Relaxed structures: P4/nmm BiOF(001) on P-6m2 GaSe(0001)

5 cells of BiOF(001) on 6 of GaSe(0001), with [100] along [11-20]; the film is strained by +4.8% and +0.8% in the plane and −2.8% along its normal. The learned potential PET-MAD placed the film on the substrate, for up to three pairs of terminations. DFT then relaxed up to 6 Å on each side of the interface, with the rest of the substrate held and the rest of the film rigid, and the same atoms of each slab alone.

The interface (30 Bi, 30 F, 48 Ga, 30 O and 48 Se atoms), relaxed in r2SCAN+rVV10:
186
Lattice="3.7598 0 0 0 19.5365 0 0 0 61.44" pbc="T T F"
Se 1.879 1.089 6.741
Se 3.759 4.345 6.741
Se 1.879 7.601 6.741
Se 3.759 10.857 6.741
Se 1.879 14.113 6.741
Se 3.759 17.369 6.741
Ga 3.757 0.003 7.903
Ga 1.877 3.259 7.903
Ga 3.757 6.515 7.903
Ga 1.877 9.771 7.903
Ga 3.757 13.027 7.903
Ga 1.877 16.283 7.903
Ga 0.001 0 10.344
Ga 1.881 3.256 10.344
Ga 0.001 6.512 10.344
Ga 1.881 9.768 10.344
Ga 0.001 13.024 10.344
Ga 1.881 16.28 10.344
Se 1.88 1.085 11.504
Se 0 4.341 11.504
Se 1.88 7.597 11.504
Se 0 10.854 11.504
Se 1.88 14.11 11.504
Se 0 17.366 11.504
Se 0 0 14.771
Se 1.88 3.256 14.771
Se 0 6.512 14.771
Se 1.88 9.768 14.771
Se 0 13.024 14.771
Se 1.88 16.28 14.771
Ga 0 2.171 15.929
Ga 1.88 5.427 15.929
Ga 0 8.683 15.929
Ga 1.88 11.939 15.929
Ga 0 15.195 15.929
Ga 1.88 18.451 15.929
Ga 0 2.171 18.36
Ga 1.88 5.427 18.36
Ga 0 8.683 18.36
Ga 1.88 11.939 18.36
Ga 0 15.195 18.36
Ga 1.88 18.451 18.36
Se 0 0 19.517
Se 1.88 3.256 19.517
Se 0 6.512 19.517
Se 1.88 9.768 19.517
Se 0 13.024 19.517
Se 1.88 16.28 19.517
Se 1.88 1.085 22.784
Se 0 4.341 22.784
Se 1.88 7.597 22.784
Se 0 10.854 22.784
Se 1.88 14.11 22.784
Se 0 17.366 22.784
Ga 0 0 23.942
Ga 1.88 3.256 23.942
Ga 0 6.512 23.942
Ga 1.88 9.768 23.942
Ga 0 13.024 23.942
Ga 1.88 16.28 23.942
Ga 0 0 26.374
Ga 1.88 3.256 26.374
Ga 0 6.512 26.374
Ga 1.88 9.768 26.374
Ga 0 13.024 26.374
Ga 1.88 16.28 26.374
Se 1.88 1.085 27.532
Se 0 4.341 27.532
Se 1.88 7.597 27.532
Se 0 10.854 27.532
Se 1.88 14.11 27.532
Se 0 17.366 27.532
Se 0 0 30.799
Se 1.88 3.256 30.799
Se 0 6.512 30.799
Se 1.88 9.768 30.799
Se 0 13.024 30.799
Se 1.88 16.28 30.799
Ga 1.878 11.934 31.941
Ga 0.001 2.175 31.969
Ga 1.879 5.429 31.957
Ga 0.001 8.689 31.952
Ga 0.001 15.194 31.956
Ga 1.88 18.45 31.96
Ga 0.002 2.172 34.417
Ga 1.876 5.444 34.392
Ga 0.003 8.702 34.375
Ga 1.875 11.922 34.357
Ga 0.003 15.177 34.387
Ga 1.885 18.44 34.401
Se 3.754 6.544 35.531
Se 1.885 9.771 35.537
Se 3.751 12.996 35.511
Se 1.886 16.257 35.545
Se 1.883 3.269 35.565
Se 0.004 19.526 35.565
F 0.144 9.495 38.292
F 0.198 17.255 38.294
F 0.165 1.825 38.361
F 0.183 5.517 38.373
F 0.268 13.63 38.482
Bi 2.057 8.16 39.142
Bi 2.038 0.366 39.163
Bi 2.038 4.199 39.214
Bi 2.01 12.093 39.215
Bi 1.994 15.942 39.177
O 0.162 0.147 40.425
O 2.043 2.092 40.44
O 2.049 6.013 40.423
O 0.164 7.965 40.44
O 2.044 9.931 40.373
O 2.041 17.755 40.384
O 0.168 4.052 40.548
O 0.172 11.868 40.472
O 2.062 13.822 40.483
O 0.172 15.798 40.522
Bi 0.162 2.218 41.744
Bi 0.168 6.158 41.691
Bi 0.163 10.029 41.698
Bi 0.164 13.983 41.743
Bi 0.153 17.878 41.68
F 2.049 3.692 42.629
F 2.046 7.749 42.574
F 2.06 11.515 42.585
F 2.078 15.495 42.62
F 2.045 19.428 42.573
F 0.167 2.053 44.387
F 0.167 5.96 44.387
F 0.167 9.867 44.387
F 0.167 13.775 44.387
F 0.167 17.682 44.387
Bi 2.048 0.1 45.243
Bi 2.048 4.008 45.243
Bi 2.048 7.915 45.243
Bi 2.048 11.822 45.243
Bi 2.048 15.73 45.243
O 0.168 0.101 46.516
O 2.048 2.054 46.479
O 0.168 4.008 46.516
O 2.048 5.961 46.479
O 0.168 7.915 46.516
O 2.048 9.868 46.479
O 0.168 11.823 46.516
O 2.048 13.775 46.479
O 0.168 15.73 46.516
O 2.048 17.683 46.479
Bi 0.167 2.056 47.753
Bi 0.167 5.963 47.753
Bi 0.167 9.87 47.753
Bi 0.167 13.777 47.753
Bi 0.167 17.685 47.753
F 2.049 0.098 48.612
F 2.049 4.005 48.612
F 2.049 7.913 48.612
F 2.049 11.82 48.612
F 2.049 15.727 48.612
F 0.186 2.321 50.386
F 0.186 6.228 50.386
F 0.186 10.136 50.386
F 0.186 14.043 50.386
F 0.186 17.95 50.386
Bi 2.028 3.819 51.292
Bi 2.028 7.726 51.292
Bi 2.028 11.634 51.292
Bi 2.028 15.541 51.292
Bi 2.028 19.448 51.292
O 2.039 1.996 52.518
O 2.039 5.903 52.518
O 2.039 9.81 52.518
O 2.039 13.717 52.518
O 2.039 17.625 52.518
O 0.158 0.039 52.586
O 0.158 3.946 52.586
O 0.158 7.854 52.586
O 0.158 11.761 52.586
O 0.158 15.668 52.586
Bi 0.117 1.802 53.833
Bi 0.117 5.709 53.833
Bi 0.117 9.616 53.833
Bi 0.117 13.523 53.833
Bi 0.117 17.431 53.833
F 2.087 0.475 54.697
F 2.087 4.383 54.697
F 2.087 8.29 54.697
F 2.087 12.197 54.697
F 2.087 16.104 54.697

The strained slab of P4/nmm BiOF(001) alone (30 Bi, 30 F and 30 O atoms), relaxed in r2SCAN+rVV10:
90
Lattice="3.7598 0 0 0 19.5365 0 0 0 30.24" pbc="T T F"
F 0.177 1.69 6.946
F 0.178 5.6 6.95
F 0.18 17.323 6.95
F 0.178 9.505 6.953
F 0.18 13.415 6.95
Bi 2.035 0.347 7.788
Bi 2.036 4.254 7.789
Bi 2.035 8.163 7.794
Bi 2.034 12.072 7.792
Bi 2.034 15.979 7.792
O 2.045 2.104 9.032
O 2.045 6.012 9.03
O 2.046 9.923 9.031
O 2.046 13.831 9.033
O 2.046 17.738 9.032
O 0.166 0.151 9.094
O 0.167 4.055 9.096
O 0.167 7.964 9.098
O 0.167 11.874 9.098
O 0.167 15.781 9.097
Bi 0.162 2.241 10.326
Bi 0.163 6.149 10.326
Bi 0.163 10.058 10.325
Bi 0.163 13.966 10.326
Bi 0.162 17.873 10.326
F 2.049 3.742 11.213
F 2.05 7.656 11.212
F 2.051 11.563 11.214
F 2.051 15.47 11.213
F 2.05 19.377 11.214
F 0.171 2.057 13.009
F 0.171 5.964 13.009
F 0.171 9.871 13.009
F 0.171 13.779 13.009
F 0.171 17.686 13.009
Bi 2.052 0.104 13.864
Bi 2.052 4.012 13.864
Bi 2.052 7.919 13.864
Bi 2.052 11.826 13.864
Bi 2.052 15.734 13.864
O 0.172 0.105 15.138
O 2.052 2.058 15.101
O 0.172 4.012 15.138
O 2.052 5.965 15.101
O 0.172 7.919 15.138
O 2.052 9.872 15.101
O 0.172 11.826 15.138
O 2.052 13.779 15.101
O 0.172 15.734 15.138
O 2.052 17.687 15.101
Bi 0.171 2.059 16.375
Bi 0.171 5.967 16.375
Bi 0.171 9.874 16.375
Bi 0.171 13.781 16.375
Bi 0.171 17.689 16.375
F 2.052 0.102 17.234
F 2.052 4.009 17.234
F 2.052 7.917 17.234
F 2.052 11.824 17.234
F 2.052 15.731 17.234
F 0.19 2.325 19.008
F 0.19 6.232 19.008
F 0.19 10.14 19.008
F 0.19 14.047 19.008
F 0.19 17.954 19.008
Bi 2.032 3.823 19.914
Bi 2.032 7.73 19.914
Bi 2.032 11.638 19.914
Bi 2.032 15.545 19.914
Bi 2.032 19.452 19.914
O 2.043 1.999 21.14
O 2.043 5.907 21.14
O 2.043 9.814 21.14
O 2.043 13.721 21.14
O 2.043 17.629 21.14
O 0.162 0.043 21.208
O 0.162 3.95 21.208
O 0.162 7.858 21.208
O 0.162 11.765 21.208
O 0.162 15.672 21.208
Bi 0.121 1.806 22.455
Bi 0.121 5.713 22.455
Bi 0.121 9.62 22.455
Bi 0.121 13.527 22.455
Bi 0.121 17.435 22.455
F 2.091 0.479 23.319
F 2.091 4.386 23.319
F 2.091 8.294 23.319
F 2.091 12.201 23.319
F 2.091 16.108 23.319

The interface (30 Bi, 30 F, 48 Ga, 30 O and 48 Se atoms), relaxed in r2SCAN+rVV10:
186
Lattice="3.7598 0 0 0 19.5365 0 0 0 61.44" pbc="T T F"
Se 3.759 0.003 6.743
Se 1.879 3.259 6.743
Se 3.759 6.515 6.743
Se 1.879 9.771 6.743
Se 3.759 13.027 6.743
Se 1.879 16.284 6.743
Ga 3.758 2.173 7.904
Ga 1.878 5.429 7.904
Ga 3.758 8.685 7.904
Ga 1.878 11.941 7.904
Ga 3.758 15.198 7.904
Ga 1.878 18.454 7.904
Ga 0.001 2.171 10.345
Ga 1.881 5.427 10.345
Ga 0.001 8.683 10.345
Ga 1.881 11.939 10.345
Ga 0.001 15.195 10.345
Ga 1.881 18.451 10.345
Se 0 0 11.506
Se 1.88 3.256 11.506
Se 0 6.512 11.506
Se 1.88 9.768 11.506
Se 0 13.024 11.506
Se 1.88 16.28 11.506
Se 1.88 1.085 14.773
Se 0 4.341 14.773
Se 1.88 7.597 14.773
Se 0 10.854 14.773
Se 1.88 14.11 14.773
Se 0 17.366 14.773
Ga 0 0 15.931
Ga 1.88 3.256 15.931
Ga 0 6.512 15.931
Ga 1.88 9.768 15.931
Ga 0 13.024 15.931
Ga 1.88 16.28 15.931
Ga 0 0 18.363
Ga 1.88 3.256 18.363
Ga 0 6.512 18.363
Ga 1.88 9.768 18.363
Ga 0 13.024 18.363
Ga 1.88 16.28 18.363
Se 1.88 1.085 19.521
Se 0 4.341 19.521
Se 1.88 7.597 19.521
Se 0 10.854 19.521
Se 1.88 14.11 19.521
Se 0 17.366 19.521
Se 0 0 22.788
Se 1.88 3.256 22.788
Se 0 6.512 22.788
Se 1.88 9.768 22.788
Se 0 13.024 22.788
Se 1.88 16.28 22.788
Ga 0 2.171 23.945
Ga 1.88 5.427 23.945
Ga 0 8.683 23.945
Ga 1.88 11.939 23.945
Ga 0 15.195 23.945
Ga 1.88 18.451 23.945
Ga 0 2.171 26.377
Ga 1.88 5.427 26.377
Ga 0 8.683 26.377
Ga 1.88 11.939 26.377
Ga 0 15.195 26.377
Ga 1.88 18.451 26.377
Se 0 0 27.534
Se 1.88 3.256 27.534
Se 0 6.512 27.534
Se 1.88 9.768 27.534
Se 0 13.024 27.534
Se 1.88 16.28 27.534
Se 1.88 1.085 30.801
Se 0 4.341 30.801
Se 1.88 7.597 30.801
Se 0 10.854 30.801
Se 1.88 14.11 30.801
Se 0 17.366 30.801
Ga 1.879 16.276 31.942
Ga 0.001 -0.001 31.956
Ga 1.88 3.255 31.961
Ga 0 6.516 31.971
Ga 1.879 9.77 31.959
Ga 0.001 13.031 31.954
Ga 1.882 3.246 34.403
Ga 0.001 6.516 34.419
Ga 1.877 9.787 34.393
Ga 0.002 13.044 34.376
Ga 1.875 16.262 34.359
Ga 0.002 19.518 34.388
Se 1.885 1.062 35.545
Se 3.756 10.887 35.532
Se 1.884 14.111 35.539
Se 3.752 17.336 35.513
Se 0.001 4.333 35.566
Se 1.882 7.613 35.567
F 0.144 2.079 38.291
F 0.101 13.857 38.292
F 0.122 6.189 38.357
F 0.124 9.884 38.378
F 0.202 17.999 38.485
Bi 1.993 12.526 39.143
Bi 1.937 0.768 39.177
Bi 1.972 4.731 39.161
Bi 1.979 8.563 39.217
Bi 1.954 16.46 39.216
O 1.986 2.583 40.382
O 0.105 4.512 40.422
O 1.987 6.457 40.439
O 1.991 10.378 40.425
O 0.109 12.331 40.441
O 1.986 14.298 40.371
O 0.114 0.627 40.523
O 0.11 8.416 40.55
O 0.115 16.235 40.471
O 2.002 18.188 40.486
Bi 0.097 2.707 41.678
Bi 0.103 6.581 41.745
Bi 0.108 10.523 41.692
Bi 0.103 14.396 41.697
Bi 0.104 18.35 41.745
F 2.018 0.322 42.621
F 1.993 4.258 42.572
F 1.994 8.055 42.629
F 1.993 12.117 42.573
F 2.003 15.882 42.586
F 0.109 2.51 44.387
F 0.109 6.418 44.387
F 0.109 10.325 44.387
F 0.109 14.232 44.387
F 0.109 18.14 44.387
Bi 1.99 0.558 45.243
Bi 1.99 4.465 45.243
Bi 1.99 8.373 45.243
Bi 1.99 12.28 45.243
Bi 1.99 16.187 45.243
O 0.11 0.558 46.517
O 1.99 2.511 46.48
O 0.11 4.466 46.517
O 1.99 6.419 46.48
O 0.11 8.373 46.517
O 1.99 10.326 46.48
O 0.11 12.28 46.517
O 1.99 14.233 46.48
O 0.11 16.188 46.517
O 1.99 18.14 46.48
Bi 0.109 2.513 47.753
Bi 0.109 6.42 47.753
Bi 0.109 10.328 47.753
Bi 0.109 14.235 47.753
Bi 0.109 18.142 47.753
F 1.991 0.556 48.613
F 1.991 4.463 48.613
F 1.991 8.37 48.613
F 1.991 12.277 48.613
F 1.991 16.185 48.613
F 0.129 2.779 50.387
F 0.129 6.686 50.387
F 0.129 10.593 50.387
F 0.129 14.501 50.387
F 0.129 18.408 50.387
Bi 1.97 0.369 51.292
Bi 1.97 4.277 51.292
Bi 1.97 8.184 51.292
Bi 1.97 12.091 51.292
Bi 1.97 15.999 51.292
O 1.981 2.453 52.518
O 1.981 6.36 52.518
O 1.981 10.268 52.518
O 1.981 14.175 52.518
O 1.981 18.082 52.518
O 0.1 0.497 52.586
O 0.1 4.404 52.586
O 0.1 8.311 52.586
O 0.1 12.219 52.586
O 0.1 16.126 52.586
Bi 0.059 2.259 53.834
Bi 0.059 6.166 53.834
Bi 0.059 10.074 53.834
Bi 0.059 13.981 53.834
Bi 0.059 17.888 53.834
F 2.029 0.933 54.697
F 2.029 4.84 54.697
F 2.029 8.747 54.697
F 2.029 12.655 54.697
F 2.029 16.562 54.697
